Relaxed crystal structures

MgPtZn2 (I4/mmm), relaxed in r2SCAN:
{"group": "I4/mmm", "cell": {"a": 3.836, "c": 7.979}, "sites": [["Mg", "2a", 0, 0, 0], ["Pt", "2b", 0, 0, 0.5], ["Zn", "4d", 0, 0.5, 0.25]]}

IrPtGe2 (P21/m), relaxed in r2SCAN:
{"group": "P2_1/m", "cell": {"a": 5.542, "b": 3.686, "c": 6.248, "beta": 89.54}, "sites": [["Ir", "2e", -0.0023, 0.25, 0.2013], ["Pt", "2e", 0.4987, 0.25, 0.2956], ["Ge", "2e", 0.1776, 0.25, 0.5816], ["Ge", "2e", 0.7015, 0.25, 0.9137]]}

RhPtGe2 (P21/m), relaxed in r2SCAN:
{"group": "P2_1/m", "cell": {"a": 5.542, "b": 3.631, "c": 6.257, "beta": 89.68}, "sites": [["Rh", "2e", 0.0001, 0.25, 0.1995], ["Pt", "2e", 0.5009, 0.25, 0.2969], ["Ge", "2e", 0.1798, 0.25, 0.5802], ["Ge", "2e", 0.7006, 0.25, 0.9169]]}

IrPtGe2 (Pmn21), relaxed in r2SCAN:
{"group": "Pmn2_1", "cell": {"a": 3.678, "b": 5.551, "c": 6.234}, "sites": [["Ir", "2a", 0, 0.7473, 0.201], ["Pt", "2a", 0, 0.2493, 0.2977], ["Ge", "2a", 0, 0.9415, 0.5807], ["Ge", "2a", 0, 0.4354, 0.9136]]}

CuPtS2 (Pmmm), relaxed in r2SCAN:
{"group": "Pmmm", "cell": {"a": 3.445, "b": 3.5, "c": 6.115}, "sites": [["Pt", "1e", 0, 0.5, 0], ["Cu", "1d", 0.5, 0, 0.5], ["S", "2q", 0, 0, 0.2504]]}

CuPtS2 (P2/m), relaxed in r2SCAN:
{"group": "P2/m", "cell": {"a": 3.533, "b": 3.481, "c": 5.886, "beta": 102.2}, "sites": [["Pt", "1d", 0.5, 0, 0], ["Cu", "1f", 0, 0.5, 0.5], ["S", "2m", 0.0927, 0, 0.2645]]}

PtAuHg2 (I4/mmm), relaxed in r2SCAN:
{"group": "I4/mmm", "cell": {"a": 4.157, "c": 8.536}, "sites": [["Au", "2a", 0, 0, 0], ["Pt", "2b", 0, 0, 0.5], ["Hg", "4d", 0, 0.5, 0.25]]}

PdPtSe2 (Pmna), relaxed in r2SCAN:
{"group": "Pmna", "cell": {"a": 6.458, "b": 5.212, "c": 5.171}, "sites": [["Pd", "2a", 0, 0, 0], ["Pt", "2c", 0.5, 0.5, 0], ["Se", "4g", 0.25, 0.2511, 0.25]]}

PdPtSe2 (P42/mmc), relaxed in r2SCAN:
{"group": "P4_2/mmc", "cell": {"a": 7.344, "c": 6.457}, "sites": [["Pt", "4l", 0.2498, 0, 0.5], ["Pd", "4k", 0.2498, 0.5, 0.5], ["Se", "2e", 0, 0, 0.25], ["Se", "2f", 0.5, 0.5, 0.25], ["Se", "4i", 0, 0.5, 0.2476]]}

RhPtSb2 (P-3m1), relaxed in OFR2:
{"group": "P-3m1", "cell": {"a": 4.057, "c": 5.518}, "sites": [["Rh", "1a", 0, 0, 0], ["Pt", "1b", 0, 0, 0.5], ["Sb", "2d", "1/3", "2/3", 0.2406]]}

RhPtBi2 (P-3m1), relaxed in OFR2:
{"group": "P-3m1", "cell": {"a": 4.234, "c": 5.577}, "sites": [["Rh", "1a", 0, 0, 0], ["Pt", "1b", 0, 0, 0.5], ["Bi", "2d", "1/3", "2/3", 0.2412]]}

RhPtSb2 (Pmma), relaxed in OFR2:
{"group": "Pmma", "cell": {"a": 5.53, "b": 4.046, "c": 7.046}, "sites": [["Rh", "2a", 0, 0, 0], ["Pt", "2d", 0, 0.5, 0.5], ["Sb", "2e", 0.25, 0, 0.3238], ["Sb", "2f", 0.25, 0.5, 0.8422]]}

RhPtSb2 (P-6m2), relaxed in OFR2:
{"group": "P-6m2", "cell": {"a": 4.053, "c": 11.08}, "sites": [["Rh", "2g", 0, 0, 0.1237], ["Pt", "2g", 0, 0, 0.3729], ["Sb", "1c", "1/3", "2/3", 0], ["Sb", "1d", "1/3", "2/3", 0.5], ["Sb", "2i", "2/3", "1/3", 0.2418]]}

RhPtSb2 (P-6m2), relaxed in r2SCAN:
{"group": "P-6m2", "cell": {"a": 4.066, "c": 11.153}, "sites": [["Rh", "2g", 0, 0, 0.1233], ["Pt", "2g", 0, 0, 0.3722], ["Sb", "1c", "1/3", "2/3", 0], ["Sb", "1d", "1/3", "2/3", 0.5], ["Sb", "2i", "2/3", "1/3", 0.2422]]}

RhPtSb2 (P-3m1), relaxed in r2SCAN:
{"group": "P-3m1", "cell": {"a": 4.073, "c": 5.548}, "sites": [["Rh", "1a", 0, 0, 0], ["Pt", "1b", 0, 0, 0.5], ["Sb", "2d", "1/3", "2/3", 0.2408]]}

RhPtSb2 (Pnnm), relaxed in r2SCAN:
{"group": "Pnnm", "cell": {"a": 5.551, "b": 7.084, "c": 4.061}, "sites": [["Rh", "2a", 0, 0, 0], ["Pt", "2d", 0, 0.5, 0.5], ["Sb", "4g", 0.2542, 0.3327, 0]]}
